Relaxed structures from a DFT study of Ru(CH2C(CH)CH2)(C6H6) adsorbed on Ru(0001) precovered with 12.6 O per nm²

They can include metastable forms and reference structures, such as a clean host or a free molecule. Learned potentials proposed many of the starting structures, and made any amorphous part.

A slab (C10H11O20Ru101), relaxed in rev-vdW-DF2 with the first 50 atoms held:
142
Lattice="13.5531 0 0 -6.7765 11.7373 0 0 0 25" pbc="T T F"
Ru 0 1.565 6
Ru 2.711 1.565 6
Ru 5.421 1.565 6
Ru 8.132 1.565 6
Ru 10.842 1.565 6
Ru -1.355 3.912 6
Ru 1.355 3.912 6
Ru 4.066 3.912 6
Ru 6.777 3.912 6
Ru 9.487 3.912 6
Ru -2.711 6.26 6
Ru 0 6.26 6
Ru 2.711 6.26 6
Ru 5.421 6.26 6
Ru 8.132 6.26 6
Ru -4.066 8.607 6
Ru -1.355 8.607 6
Ru 1.355 8.607 6
Ru 4.066 8.607 6
Ru 6.776 8.607 6
Ru -5.421 10.955 6
Ru -2.711 10.955 6
Ru 0 10.955 6
Ru 2.711 10.955 6
Ru 5.421 10.955 6
Ru 1.355 0.782 8.138
Ru 4.066 0.782 8.138
Ru 6.777 0.782 8.138
Ru 9.487 0.782 8.138
Ru 12.198 0.782 8.138
Ru 0 3.13 8.138
Ru 2.711 3.13 8.138
Ru 5.421 3.13 8.138
Ru 8.132 3.13 8.138
Ru 10.843 3.13 8.138
Ru -1.355 5.477 8.138
Ru 1.355 5.477 8.138
Ru 4.066 5.477 8.138
Ru 6.777 5.477 8.138
Ru 9.487 5.477 8.138
Ru -2.711 7.825 8.138
Ru 0 7.825 8.138
Ru 2.711 7.825 8.138
Ru 5.421 7.825 8.138
Ru 8.132 7.825 8.138
Ru -4.066 10.172 8.138
Ru -1.355 10.172 8.138
Ru 1.355 10.172 8.138
Ru 4.066 10.172 8.138
Ru 6.777 10.172 8.138
Ru -1.353 3.912 10.248
Ru -4.061 8.602 10.245
Ru 0.01 1.564 10.28
Ru 2.703 1.581 10.265
Ru 5.445 1.554 10.27
Ru 8.141 1.557 10.285
Ru 10.831 1.559 10.262
Ru 1.364 3.911 10.28
Ru 4.056 3.926 10.265
Ru 6.785 3.924 10.27
Ru 9.493 3.908 10.259
Ru -2.702 6.261 10.267
Ru 0.016 6.267 10.264
Ru 2.722 6.257 10.276
Ru 5.424 6.26 10.264
Ru 8.126 6.257 10.264
Ru -1.341 8.609 10.258
Ru 1.361 8.609 10.283
Ru 4.075 8.598 10.278
Ru 6.774 8.607 10.27
Ru -2.694 10.937 10.26
Ru 0.012 10.941 10.253
Ru -5.419 10.952 10.289
Ru 2.711 10.97 10.276
Ru 5.43 10.954 10.278
Ru 4.077 0.772 12.376
Ru 5.498 3.053 12.409
Ru 8.136 3.226 12.427
Ru 10.816 3.177 12.383
Ru 6.885 5.425 12.43
Ru -1.39 5.496 12.395
Ru 9.525 5.49 12.352
Ru -2.712 7.781 12.398
Ru 8.185 7.779 12.396
Ru 1.367 0.78 12.517
Ru 12.205 0.791 12.49
Ru 6.782 0.868 12.489
Ru 9.46 0.871 12.48
Ru 0.004 3.136 12.498
Ru 2.744 3.114 12.486
Ru 1.365 5.476 12.504
Ru 4.105 5.452 12.472
Ru -0.019 7.813 12.479
Ru 2.725 7.817 12.499
Ru 5.474 7.804 12.475
Ru -4.05 10.153 12.503
Ru -1.348 10.195 12.477
Ru 1.358 10.209 12.472
Ru 4.078 10.174 12.484
Ru 6.791 10.162 12.506
O 4.181 3.865 13.649
O 5.53 6.203 13.638
O -0.005 1.575 13.716
O 2.802 1.555 13.683
O 10.817 1.667 13.665
O 1.379 3.906 13.7
O -1.448 3.978 13.659
O -0.077 6.247 13.682
O 2.749 6.247 13.702
O -4.041 8.47 13.685
O 6.863 8.524 13.672
O -1.4 8.567 13.668
O 1.348 8.622 13.682
O 4.101 8.595 13.688
O -5.403 10.935 13.714
O -2.669 11.01 13.682
O 0.008 11.012 13.683
O 2.713 11.011 13.669
O 5.415 10.957 13.708
O 6.059 1.914 14.024
C 7.506 4.201 14.292
C 9.652 5.489 14.514
H 6.463 4.178 14.644
H 10.269 4.614 14.753
Ru 7.852 2.107 14.877
C 8.244 5.326 14.901
H -3.441 6.402 14.913
H 10.284 0.352 15.582
C 7.618 6.192 15.747
H 1.307 10.949 15.842
C 9.446 0.903 16.004
H 6.555 6.099 15.977
C 8.195 0.244 16.171
H 10.559 2.761 16.187
H 8.155 7.045 16.166
C 9.602 2.262 16.344
H 6.09 0.493 16.64
C 7.073 0.966 16.627
C 8.473 2.981 16.814
C 7.206 2.346 16.957
H 8.549 4.053 16.997
H 6.334 2.928 17.259

A slab (C10H11O20Ru101), relaxed in rev-vdW-DF2 with the first 50 atoms held:
142
Lattice="13.5531 0 0 -6.7765 11.7373 0 0 0 25" pbc="T T F"
Ru 0 1.565 6
Ru 2.711 1.565 6
Ru 5.421 1.565 6
Ru 8.132 1.565 6
Ru 10.842 1.565 6
Ru -1.355 3.912 6
Ru 1.355 3.912 6
Ru 4.066 3.912 6
Ru 6.777 3.912 6
Ru 9.487 3.912 6
Ru -2.711 6.26 6
Ru 0 6.26 6
Ru 2.711 6.26 6
Ru 5.421 6.26 6
Ru 8.132 6.26 6
Ru -4.066 8.607 6
Ru -1.355 8.607 6
Ru 1.355 8.607 6
Ru 4.066 8.607 6
Ru 6.776 8.607 6
Ru -5.421 10.955 6
Ru -2.711 10.955 6
Ru 0 10.955 6
Ru 2.711 10.955 6
Ru 5.421 10.955 6
Ru 1.355 0.782 8.138
Ru 4.066 0.782 8.138
Ru 6.777 0.782 8.138
Ru 9.487 0.782 8.138
Ru 12.198 0.782 8.138
Ru 0 3.13 8.138
Ru 2.711 3.13 8.138
Ru 5.421 3.13 8.138
Ru 8.132 3.13 8.138
Ru 10.843 3.13 8.138
Ru -1.355 5.477 8.138
Ru 1.355 5.477 8.138
Ru 4.066 5.477 8.138
Ru 6.777 5.477 8.138
Ru 9.487 5.477 8.138
Ru -2.711 7.825 8.138
Ru 0 7.825 8.138
Ru 2.711 7.825 8.138
Ru 5.421 7.825 8.138
Ru 8.132 7.825 8.138
Ru -4.066 10.172 8.138
Ru -1.355 10.172 8.138
Ru 1.355 10.172 8.138
Ru 4.066 10.172 8.138
Ru 6.777 10.172 8.138
Ru 8.141 1.558 10.243
Ru 1.365 3.913 10.247
Ru -2.707 6.25 10.24
Ru 0.008 1.582 10.301
Ru 2.712 1.565 10.268
Ru 5.422 1.562 10.276
Ru 10.838 1.558 10.261
Ru -1.333 3.898 10.294
Ru 4.078 3.91 10.267
Ru 6.776 3.917 10.254
Ru 9.492 3.909 10.276
Ru 0.011 6.252 10.266
Ru 2.718 6.259 10.27
Ru 5.426 6.252 10.273
Ru 8.132 6.254 10.256
Ru -4.066 8.603 10.268
Ru -1.352 8.61 10.278
Ru 1.36 8.598 10.267
Ru 4.069 8.614 10.265
Ru 6.787 8.608 10.264
Ru -5.429 10.946 10.256
Ru 2.722 10.947 10.254
Ru 5.421 10.934 10.311
Ru -2.705 10.95 10.279
Ru -0.005 10.95 10.273
Ru 1.315 0.798 12.41
Ru 9.496 0.802 12.393
Ru 12.214 0.756 12.407
Ru 2.716 3.109 12.449
Ru 8.185 3.124 12.381
Ru 10.826 3.167 12.431
Ru -1.387 5.441 12.386
Ru 9.516 5.426 12.392
Ru 4.056 0.78 12.498
Ru 6.792 0.788 12.498
Ru -0.071 3.098 12.511
Ru 5.438 3.126 12.491
Ru 1.337 5.479 12.455
Ru 4.071 5.471 12.493
Ru 6.816 5.461 12.468
Ru -2.711 7.813 12.492
Ru -0.008 7.807 12.49
Ru 2.709 7.827 12.486
Ru 5.425 7.835 12.467
Ru 8.158 7.813 12.468
Ru 1.338 10.147 12.473
Ru -4.064 10.163 12.478
Ru -1.354 10.173 12.509
Ru 4.112 10.216 12.523
Ru 6.721 10.242 12.521
O 1.363 3.897 13.62
O 2.624 1.564 13.68
O 5.428 1.567 13.703
O 8.208 1.616 13.675
O 4.063 3.9 13.69
O 6.882 3.891 13.662
O -2.708 6.162 13.671
O -0.064 6.173 13.667
O 2.701 6.248 13.69
O 8.203 6.189 13.667
O 5.456 6.258 13.681
O -4.074 8.6 13.704
O -1.355 8.587 13.705
O 1.358 8.595 13.705
O 4.076 8.614 13.701
O 6.796 8.612 13.664
O -5.425 11.014 13.68
O -2.724 10.956 13.706
O 0.015 10.959 13.709
O 2.693 10.973 13.657
C 11.213 1.18 14.246
C 11.528 2.573 14.546
H 10.189 0.957 14.569
C -0.642 2.989 14.601
C 10.456 3.478 14.684
Ru 5.479 11.185 14.721
H 9.461 3.092 14.91
H 0.06 2.238 14.98
H -0.475 3.985 15.026
H 10.66 4.501 15.003
H 5.632 8.342 15.779
H 7.799 9.569 15.82
C 5.657 9.381 16.104
C 6.887 10.079 16.134
H 3.486 9.541 16.272
H 1.102 0.267 16.412
C 4.439 10.061 16.377
C 6.933 11.463 16.446
C 12.498 0.392 16.747
C 4.479 11.426 16.732
H 10.325 0.233 16.896
H 12.502 1.464 16.946

A slab (C10H11O20Ru101), relaxed in rev-vdW-DF2 with the first 50 atoms held:
142
Lattice="13.5531 0 0 -6.7765 11.7373 0 0 0 25" pbc="T T F"
Ru 0 1.565 6
Ru 2.711 1.565 6
Ru 5.421 1.565 6
Ru 8.132 1.565 6
Ru 10.842 1.565 6
Ru -1.355 3.912 6
Ru 1.355 3.912 6
Ru 4.066 3.912 6
Ru 6.777 3.912 6
Ru 9.487 3.912 6
Ru -2.711 6.26 6
Ru 0 6.26 6
Ru 2.711 6.26 6
Ru 5.421 6.26 6
Ru 8.132 6.26 6
Ru -4.066 8.607 6
Ru -1.355 8.607 6
Ru 1.355 8.607 6
Ru 4.066 8.607 6
Ru 6.776 8.607 6
Ru -5.421 10.955 6
Ru -2.711 10.955 6
Ru 0 10.955 6
Ru 2.711 10.955 6
Ru 5.421 10.955 6
Ru 1.355 0.782 8.138
Ru 4.066 0.782 8.138
Ru 6.777 0.782 8.138
Ru 9.487 0.782 8.138
Ru 12.198 0.782 8.138
Ru 0 3.13 8.138
Ru 2.711 3.13 8.138
Ru 5.421 3.13 8.138
Ru 8.132 3.13 8.138
Ru 10.843 3.13 8.138
Ru -1.355 5.477 8.138
Ru 1.355 5.477 8.138
Ru 4.066 5.477 8.138
Ru 6.777 5.477 8.138
Ru 9.487 5.477 8.138
Ru -2.711 7.825 8.138
Ru 0 7.825 8.138
Ru 2.711 7.825 8.138
Ru 5.421 7.825 8.138
Ru 8.132 7.825 8.138
Ru -4.066 10.172 8.138
Ru -1.355 10.172 8.138
Ru 1.355 10.172 8.138
Ru 4.066 10.172 8.138
Ru 6.777 10.172 8.138
Ru 1.353 3.91 10.248
Ru 9.492 3.9 10.235
Ru -4.061 8.601 10.245
Ru -1.353 8.601 10.248
Ru 5.43 1.549 10.26
Ru 8.137 1.54 10.265
Ru -0.001 1.558 10.27
Ru 2.712 1.565 10.292
Ru 10.85 1.561 10.267
Ru -1.357 3.91 10.269
Ru 4.06 3.932 10.266
Ru 6.782 3.926 10.274
Ru 8.144 6.247 10.292
Ru -2.715 6.25 10.267
Ru 0.007 6.258 10.27
Ru 2.722 6.261 10.263
Ru 5.426 6.265 10.272
Ru 1.369 8.61 10.266
Ru 4.077 8.598 10.285
Ru 6.776 8.602 10.274
Ru -5.419 10.956 10.283
Ru -2.71 10.958 10.279
Ru 0.006 10.954 10.278
Ru 2.716 10.954 10.274
Ru 5.423 10.954 10.28
Ru 5.415 3.135 12.383
Ru -0.039 3.193 12.412
Ru 8.103 3.198 12.428
Ru 10.858 3.209 12.396
Ru -1.338 5.487 12.375
Ru 1.305 5.489 12.407
Ru 9.544 5.492 12.439
Ru -2.697 7.776 12.371
Ru 0 7.778 12.388
Ru 8.177 7.785 12.395
Ru 1.35 0.8 12.511
Ru 4.066 0.784 12.519
Ru 6.764 0.804 12.475
Ru 9.505 0.791 12.472
Ru 12.202 0.822 12.481
Ru 2.703 3.15 12.512
Ru 6.896 5.434 12.476
Ru 4.099 5.464 12.487
Ru 2.694 7.803 12.479
Ru 5.471 7.79 12.483
Ru -4.057 10.171 12.499
Ru -1.35 10.172 12.487
Ru 1.363 10.171 12.507
Ru 4.076 10.166 12.502
Ru 6.784 10.171 12.505
O 8.152 1.625 13.646
O -1.344 8.495 13.633
O 2.701 1.583 13.718
O 5.455 1.64 13.689
O -0.038 1.67 13.686
O 10.843 1.709 13.67
O 4.135 3.918 13.691
O 1.238 3.991 13.689
O 2.652 6.229 13.668
O 5.535 6.208 13.677
O -4.036 8.501 13.65
O 1.306 8.534 13.685
O 6.856 8.535 13.679
O 4.085 8.568 13.684
O -2.699 10.935 13.72
O -5.421 10.951 13.713
O 0.008 10.967 13.7
O 2.728 10.964 13.717
O 5.423 10.981 13.707
O 7.508 4.21 14.059
Ru 9.37 3.873 14.566
C -1.297 5.588 14.55
C 9.738 5.821 14.555
H -1.265 4.517 14.803
H -0.374 6.064 14.907
H 8.88 6.409 14.925
C -2.514 6.267 15.059
C -2.456 7.278 15.964
H 8.354 0.656 16.184
H 10.823 0.374 16.262
H -1.499 7.643 16.341
H -3.361 7.792 16.294
C 10.38 1.355 16.439
C 8.995 1.512 16.399
H 7.328 2.893 16.549
H -1.265 2.367 16.584
C 11.202 2.475 16.622
C 8.414 2.783 16.579
C 10.638 3.739 16.834
C 9.23 3.905 16.858
H -2.278 4.602 17.023
H 8.79 4.859 17.15

A slab (C10H11O20Ru101), relaxed in rev-vdW-DF2 with the first 50 atoms held:
142
Lattice="13.5531 0 0 -6.7765 11.7373 0 0 0 25" pbc="T T F"
Ru 0 1.565 6
Ru 2.711 1.565 6
Ru 5.421 1.565 6
Ru 8.132 1.565 6
Ru 10.842 1.565 6
Ru -1.355 3.912 6
Ru 1.355 3.912 6
Ru 4.066 3.912 6
Ru 6.777 3.912 6
Ru 9.487 3.912 6
Ru -2.711 6.26 6
Ru 0 6.26 6
Ru 2.711 6.26 6
Ru 5.421 6.26 6
Ru 8.132 6.26 6
Ru -4.066 8.607 6
Ru -1.355 8.607 6
Ru 1.355 8.607 6
Ru 4.066 8.607 6
Ru 6.776 8.607 6
Ru -5.421 10.955 6
Ru -2.711 10.955 6
Ru 0 10.955 6
Ru 2.711 10.955 6
Ru 5.421 10.955 6
Ru 1.355 0.782 8.138
Ru 4.066 0.782 8.138
Ru 6.777 0.782 8.138
Ru 9.487 0.782 8.138
Ru 12.198 0.782 8.138
Ru 0 3.13 8.138
Ru 2.711 3.13 8.138
Ru 5.421 3.13 8.138
Ru 8.132 3.13 8.138
Ru 10.843 3.13 8.138
Ru -1.355 5.477 8.138
Ru 1.355 5.477 8.138
Ru 4.066 5.477 8.138
Ru 6.777 5.477 8.138
Ru 9.487 5.477 8.138
Ru -2.711 7.825 8.138
Ru 0 7.825 8.138
Ru 2.711 7.825 8.138
Ru 5.421 7.825 8.138
Ru 8.132 7.825 8.138
Ru -4.066 10.172 8.138
Ru -1.355 10.172 8.138
Ru 1.355 10.172 8.138
Ru 4.066 10.172 8.138
Ru 6.777 10.172 8.138
Ru 8.141 1.558 10.243
Ru 1.365 3.913 10.247
Ru -2.707 6.25 10.24
Ru 0.008 1.582 10.301
Ru 2.712 1.565 10.268
Ru 5.422 1.562 10.276
Ru 10.838 1.558 10.261
Ru -1.333 3.898 10.294
Ru 4.078 3.91 10.267
Ru 6.776 3.917 10.254
Ru 9.492 3.909 10.276
Ru 0.011 6.251 10.266
Ru 2.718 6.259 10.27
Ru 5.426 6.252 10.273
Ru 8.132 6.254 10.256
Ru -4.066 8.603 10.268
Ru -1.352 8.61 10.278
Ru 1.36 8.598 10.267
Ru 4.069 8.614 10.265
Ru 6.787 8.608 10.264
Ru -5.429 10.946 10.256
Ru 2.721 10.947 10.254
Ru 5.421 10.934 10.311
Ru -2.705 10.95 10.279
Ru -0.005 10.95 10.273
Ru 1.315 0.798 12.41
Ru 9.495 0.802 12.393
Ru 12.213 0.755 12.407
Ru 2.716 3.109 12.449
Ru 8.185 3.124 12.381
Ru 10.826 3.167 12.432
Ru -1.387 5.441 12.386
Ru 9.516 5.426 12.392
Ru 4.056 0.78 12.498
Ru 6.792 0.788 12.498
Ru -0.071 3.098 12.512
Ru 5.438 3.126 12.491
Ru 1.337 5.478 12.455
Ru 4.072 5.471 12.494
Ru 6.816 5.461 12.468
Ru -2.711 7.813 12.492
Ru -0.008 7.807 12.49
Ru 2.709 7.826 12.485
Ru 5.425 7.835 12.467
Ru 8.158 7.813 12.468
Ru 1.337 10.146 12.473
Ru -4.065 10.163 12.479
Ru -1.354 10.173 12.509
Ru 4.111 10.216 12.522
Ru 6.721 10.242 12.521
O 1.363 3.897 13.62
O 2.624 1.564 13.68
O 5.428 1.567 13.703
O 8.208 1.616 13.675
O 4.063 3.9 13.69
O 6.882 3.891 13.662
O -2.708 6.162 13.671
O -0.064 6.172 13.667
O 2.701 6.247 13.69
O 8.203 6.189 13.667
O 5.456 6.258 13.681
O -4.074 8.6 13.704
O -1.355 8.587 13.705
O 1.358 8.595 13.704
O 4.077 8.613 13.701
O 6.796 8.613 13.664
O -5.426 11.014 13.681
O -2.724 10.956 13.706
O 0.015 10.959 13.709
O 2.693 10.973 13.656
C 11.212 1.18 14.245
C 11.528 2.573 14.546
H 10.188 0.959 14.568
C -0.642 2.987 14.602
C 10.457 3.479 14.684
Ru 5.473 11.182 14.72
H 9.461 3.093 14.91
H 0.059 2.236 14.981
H -0.474 3.983 15.027
H 10.661 4.502 15.003
H 5.67 8.339 15.78
H 7.813 9.607 15.829
C 5.673 9.378 16.105
C 6.89 10.1 16.138
H 3.5 9.497 16.258
H 1.067 0.305 16.431
C 4.442 10.034 16.369
C 6.908 11.483 16.456
C 12.458 0.388 16.75
C 4.453 11.4 16.723
H 10.287 0.189 16.879
H 12.442 1.46 16.949
